Relaxed surfaces of ScHf6N8 (Fm-3m)

Miller indices refer to the conventional cell with roughly a = 9.0 Å. A slab's termination, or an adsorbate's site, needn't be the most stable one. Unless it was free, the lattice is the bulk crystal's, which may come from another functional.

A (100) slab with OH added as an adsorbate (1 H, 12 Hf, 16 N, 1 O and 2 Sc atoms), relaxed in RPBE with the first 15 atoms held:
32
Lattice="6.4102 0 0 0 6.4102 0 0 0 21.8648" pbc="T T F"
N 0 0 6.132
N 3.205 0 6.281
N 0 3.205 6.281
N 3.205 3.205 6.279
Hf 1.577 1.577 6.47
Hf 4.833 1.577 6.47
Hf 1.577 4.833 6.47
Hf 4.833 4.833 6.47
Hf 3.205 0 8.582
N 1.649 1.649 8.582
N 4.761 1.649 8.582
Hf 0 3.205 8.582
Sc 3.205 3.205 8.582
N 1.649 4.761 8.582
N 4.761 4.761 8.582
N 3.205 3.205 10.744
N 0.001 -0.001 10.929
Hf 1.584 1.614 10.918
Hf 4.827 1.615 10.924
N 0 3.205 10.918
Hf 1.584 4.796 10.919
Hf 4.826 4.793 10.924
N 3.205 0 10.95
N 1.533 1.518 13.041
N 4.862 1.503 13.043
N 1.537 4.899 13.041
N 4.861 4.909 13.041
Hf 3.216 0 13.098
Sc 0.001 6.409 13.172
Hf 0.028 3.203 13.405
O 6.396 3.21 15.383
H 5.637 3.206 15.978

A (100) slab with OH added as an adsorbate (1 H, 12 Hf, 16 N, 1 O and 2 Sc atoms), relaxed in RPBE with the first 15 atoms held:
32
Lattice="6.4102 0 0 0 6.4102 0 0 0 21.8648" pbc="T T F"
Sc 0 0 6.252
Hf 3.205 0 6.343
N 1.529 1.529 6.343
N 4.881 1.529 6.343
Hf 0 3.205 6.343
N 1.529 4.881 6.343
N 4.881 4.881 6.343
N 0 0 8.451
N 3.205 0 8.516
Hf 1.603 1.603 8.516
Hf 4.808 1.603 8.516
N 0 3.205 8.516
Hf 1.603 4.808 8.516
Hf 4.808 4.808 8.516
N 3.205 3.205 8.582
Hf 3.15 0.042 10.79
Hf 0.043 3.151 10.79
Sc 3.193 3.193 10.786
N 4.771 1.637 10.857
N 1.657 1.656 10.856
N 1.637 4.77 10.857
N 4.762 4.762 10.851
Hf 4.862 1.565 12.94
Hf 4.826 4.825 12.906
Hf 1.566 4.861 12.94
N 3.219 0.002 13.067
N 0.002 3.219 13.067
N 3.24 3.24 13.104
Hf 1.62 1.619 13.309
N 6.402 6.4 13.269
O 1.728 1.726 15.308
H 1.264 1.252 16.007

A (210) slab (36 Hf, 48 N and 6 Sc atoms), relaxed in r2SCAN+rVV10 with the first 30 atoms held:
90
Lattice="8.9497 0 0 -4.4748 10.0061 0 0 0 26.0936" pbc="T T F"
Hf 2.237 0 11.531
Hf 6.712 0 11.531
N -2.237 5.003 11.531
Hf 0 5.003 11.531
N 2.237 5.003 11.531
Hf 4.475 5.003 11.531
N 0 9.948 11.502
N 0 0.058 11.56
Sc 0 2.001 12.532
N 2.173 2.001 12.532
N 6.777 2.001 12.532
Hf -2.237 7.004 12.532
N 0 7.033 12.474
Hf 2.237 7.004 12.532
N 4.475 6.975 12.59
N 0 3.944 13.504
Hf 2.237 4.002 13.533
Hf 6.712 4.002 13.533
N -2.237 9.005 13.533
Hf 0 9.005 13.533
N 2.237 9.005 13.533
Hf 4.475 9.005 13.533
N 4.475 4.06 13.562
N 0 1.03 14.475
Hf 2.237 1.001 14.533
Hf 6.712 1.001 14.533
N -2.302 6.004 14.533
N 2.302 6.004 14.533
Sc 4.475 6.004 14.533
N 4.475 0.972 14.591
N 0 1.945 7.523
N 4.475 2.072 7.542
N -2.236 7.08 7.57
N 2.236 7.08 7.57
Hf 2.091 2.199 7.665
Hf 6.859 2.199 7.665
Hf 0 7.087 7.695
Hf 4.475 7.132 7.736
Sc 4.475 3.908 8.518
N 0 8.928 8.532
N 4.475 8.981 8.48
N 2.31 3.939 8.59
N 6.64 3.939 8.59
Hf -2.293 8.913 8.685
Hf 2.293 8.913 8.685
Hf 4.475 0.973 9.433
N 4.475 5.922 9.395
Hf 0 0.982 9.509
N 2.224 1.032 9.46
N 6.726 1.032 9.46
Hf -2.225 5.898 9.451
Hf 2.225 5.898 9.451
N 0 6.062 9.465
N 4.475 3.026 10.437
N -2.179 7.999 10.51
N 2.179 7.999 10.51
N 0 2.975 10.619
Hf 2.249 2.97 10.6
Hf 6.701 2.97 10.6
Sc 0 8.013 10.579
Hf 0 2.996 15.548
Hf 4.475 2.999 15.527
N 4.475 7.942 15.499
Hf -2.231 7.993 15.46
Hf 2.231 7.993 15.46
N 0 8.074 15.536
N 2.235 2.983 15.591
N 6.715 2.983 15.591
N 4.475 5.058 16.509
N -2.197 9.947 16.608
N 2.197 9.947 16.608
Sc 4.475 0.06 16.69
N 0 4.979 16.734
Hf 2.24 5.003 16.71
Hf 6.709 5.003 16.71
Hf 0 7.074 17.33
N 4.475 2.005 17.386
Hf 4.475 7.042 17.389
N 0 2.13 17.514
N -2.24 7.073 17.473
N 2.24 7.073 17.473
Hf 2.269 2.089 17.573
Hf 6.681 2.089 17.573
N 2.079 3.894 18.414
N 6.871 3.894 18.414
Hf -2.355 8.923 18.395
Hf 2.355 8.923 18.395
N 0 8.8 18.527
Sc 0 3.85 18.58
N 4.475 8.661 18.726

A (511) slab (36 Hf, 48 N and 6 Sc atoms), relaxed in r2SCAN+rVV10 with the first 33 atoms held:
90
Lattice="6.3284 0 0 -3.1642 16.4416 0 0 0 25.3342" pbc="T T F"
Hf 1.582 7.003 10.945
Hf 4.746 7.003 10.945
Hf 0 15.224 10.945
N 1.628 0.349 11.388
N 4.7 0.349 11.388
N 0 8.525 11.375
N 3.164 8.508 11.438
Hf 0 1.827 11.806
Sc 3.164 1.827 11.806
Hf -1.582 10.048 11.806
Hf 1.582 10.048 11.806
N 1.628 3.305 12.224
N 4.7 3.305 12.224
N 0 11.588 12.174
N 3.164 11.57 12.237
Hf 3.164 4.872 12.667
Hf -1.582 13.092 12.667
Hf 1.582 13.092 12.667
N 1.628 6.438 13.11
N 4.7 6.438 13.11
N 0 14.615 13.098
N 3.164 14.597 13.16
Hf 0 7.916 13.528
Sc 3.164 7.916 13.528
Hf -1.582 16.137 13.528
Hf 1.582 16.137 13.528
N 3.164 1.236 13.897
N -1.628 9.395 13.946
N 1.628 9.395 13.946
N 0 1.218 13.959
Hf 1.582 2.74 14.389
Hf 4.746 2.74 14.389
Hf 3.164 10.961 14.389
Hf 0 3.364 7.585
N 1.475 4.627 7.954
N 4.853 4.627 7.954
N 0 13.213 8.004
N 3.164 13.012 8.137
Sc 0 6.195 8.359
Hf 3.164 6.175 8.434
Hf -1.618 14.281 8.473
Hf 1.618 14.281 8.473
N 3.164 16.05 8.559
N 1.538 7.517 8.815
N 4.79 7.517 8.815
N 0 15.941 8.896
Hf 1.569 0.858 9.333
Hf 4.759 0.858 9.333
Hf 0 9.131 9.291
N 0 2.475 9.567
N 3.164 2.383 9.676
N -1.491 10.612 9.741
N 1.491 10.612 9.741
Hf 3.164 11.932 9.836
Sc 0 12.144 9.883
Hf 1.575 3.974 10.113
Hf 4.754 3.974 10.113
N 0 5.505 10.428
N 3.164 5.502 10.469
N -1.515 13.666 10.478
N 1.515 13.666 10.478
N -1.626 12.495 14.842
N 1.626 12.495 14.842
N 3.164 4.241 14.866
N 0 4.274 14.934
Hf 0 13.976 15.204
Sc 3.164 14.011 15.199
Hf 1.555 5.789 15.431
Hf 4.774 5.789 15.431
N 0 7.375 15.671
N 3.164 7.413 15.71
N -1.615 15.443 15.718
N 1.615 15.443 15.718
Hf -1.568 8.916 15.991
Hf 1.568 8.916 15.991
Hf 0 0.784 16.192
N 1.486 2.161 16.453
N 4.842 2.161 16.453
N 3.164 10.331 16.568
N 0 10.292 16.714
Hf -1.545 11.856 16.822
Hf 1.545 11.856 16.822
Hf 3.164 3.592 16.991
Sc 0 3.724 17.075
N 1.658 4.94 17.236
N 4.67 4.94 17.236
N 0 13.347 17.401
N 3.164 13.366 17.412
Hf -1.6 14.842 17.649
Hf 1.6 14.842 17.649

A (511) slab (36 Hf, 48 N and 6 Sc atoms), relaxed in r2SCAN+rVV10 with the first 37 atoms held:
90
Lattice="6.3284 0 0 -3.1642 16.4416 0 0 0 24.9036" pbc="T T F"
Hf 0 3.045 10.514
Hf -1.582 11.266 10.514
Hf 1.582 11.266 10.514
N 3.164 12.788 10.945
N 1.536 4.611 10.957
N 4.792 4.611 10.957
N 0 12.77 11.007
Sc 0 6.089 11.375
Hf 3.164 6.089 11.375
Hf -1.582 14.31 11.375
Hf 1.582 14.31 11.375
N 3.164 15.85 11.744
N 1.536 7.568 11.793
N 4.792 7.568 11.793
N 0 15.833 11.806
Hf 1.582 0.913 12.237
Hf 4.746 0.913 12.237
Hf 0 9.134 12.237
N 0 2.436 12.667
N 3.164 2.418 12.729
N -1.536 10.701 12.68
N 1.536 10.701 12.68
Hf 1.582 3.958 13.098
Hf 4.746 3.958 13.098
Sc 0 12.179 13.098
Hf 3.164 12.179 13.098
N 0 5.498 13.466
N 3.164 5.481 13.528
N -1.536 13.657 13.516
N 1.536 13.657 13.516
Hf 1.582 7.003 13.959
Hf 4.746 7.003 13.959
Hf 0 15.224 13.959
N 1.628 0.349 14.402
N 4.7 0.349 14.402
N 0 8.525 14.389
N 3.164 8.508 14.452
N 0 1.034 7.575
N 3.164 0.84 7.705
N -1.504 9.104 7.674
N 1.504 9.104 7.674
Sc 3.164 10.339 7.852
Hf 0 10.462 7.921
Hf 1.616 2.103 8.042
Hf 4.712 2.103 8.042
N 3.164 3.887 8.124
N 0 3.76 8.478
N -1.691 11.866 8.484
N 1.691 11.866 8.484
Hf 3.164 13.331 8.806
Hf 1.609 5.126 8.899
Hf 4.719 5.126 8.899
N 0 6.628 9.195
N 3.164 6.66 9.268
N -1.662 14.899 9.356
N 1.662 14.899 9.356
Hf 0 16.2 9.404
Hf 1.606 8.251 9.466
Hf 4.723 8.251 9.467
Sc 3.164 16.393 9.455
N 3.164 9.741 9.981
N 0 9.772 10.045
N 1.515 1.501 10.053
N 4.813 1.501 10.053
Hf 0 1.831 14.776
Sc 3.164 1.849 14.77
Hf -1.59 10.062 14.784
Hf 1.59 10.062 14.784
N 0 11.655 15.233
N 1.619 3.303 15.301
N 4.71 3.303 15.301
N 3.164 11.56 15.318
Hf -1.583 13.188 15.595
Hf 1.583 13.188 15.595
Hf 3.165 5.005 15.729
N 1.632 6.498 16.101
N 4.696 6.498 16.102
N 0 14.602 16.131
N 3.164 14.603 16.235
Hf -1.625 16.143 16.381
Hf 1.625 16.143 16.38
Hf 0 7.891 16.455
Sc 3.164 7.876 16.54
N -1.683 9.406 16.933
N 1.683 9.405 16.934
N 0 1.187 16.974
N 3.164 1.205 16.981
Hf 1.603 2.681 17.232
Hf 4.725 2.681 17.232
Hf 3.164 10.694 17.303

A (311) slab (24 Hf, 32 N and 4 Sc atoms), relaxed in r2SCAN+rVV10 with the first 19 atoms held:
60
Lattice="6.3284 0 0 -3.1642 10.4944 0 0 0 25.7742" pbc="T T F"
N 0 9.54 11.548
N 3.164 9.568 11.489
N 1.536 4.335 11.567
N 4.792 4.335 11.567
Hf 1.582 0.477 12.222
Hf 4.746 0.477 12.222
Sc 0 5.724 12.222
Hf 3.164 5.724 12.222
N 0 1.908 12.897
N -1.536 7.114 12.877
N 1.536 7.114 12.877
N 3.164 1.88 12.955
Hf 1.582 3.339 13.571
Hf 4.746 3.339 13.571
Hf 0 8.586 13.571
N 0 4.798 14.187
N 3.164 4.77 14.246
N -1.536 10.059 14.266
N 1.536 10.059 14.266
N 0 1.336 7.663
N 3.164 1.154 7.75
Hf 1.61 2.357 8.277
Hf 4.718 2.357 8.277
Hf 3.164 7.845 8.318
N 3.164 4.048 8.667
N 0 3.899 8.945
N -1.689 9.007 8.913
N 1.689 9.007 8.913
Hf 0 10.396 9.326
Sc 0 0.07 9.366
Hf 1.58 5.155 9.635
Hf 4.748 5.155 9.635
N 1.54 1.381 10.145
N 4.788 1.381 10.145
N 3.164 6.724 10.128
N 0 6.601 10.226
Hf 0 2.827 10.937
Hf -1.601 8.121 10.944
Hf 1.601 8.121 10.944
Hf 0 0.872 14.833
Sc 3.164 0.924 14.883
Hf -1.601 6.232 14.925
Hf 1.601 6.232 14.925
N 1.607 2.314 15.608
N 4.721 2.314 15.608
N 0 7.594 15.638
N 3.164 7.609 15.693
Hf 3.164 4.001 16.365
Hf -1.617 9.019 16.441
Hf 1.617 9.019 16.441
N 0 0.074 16.913
N 1.678 5.305 16.871
N 4.65 5.305 16.871
N 3.164 0.11 16.97
Hf 1.602 1.485 17.423
Hf 4.727 1.485 17.423
Hf 0 6.616 17.625
Sc 3.164 6.729 17.757
N -1.51 7.912 18.093
N 1.51 7.912 18.093
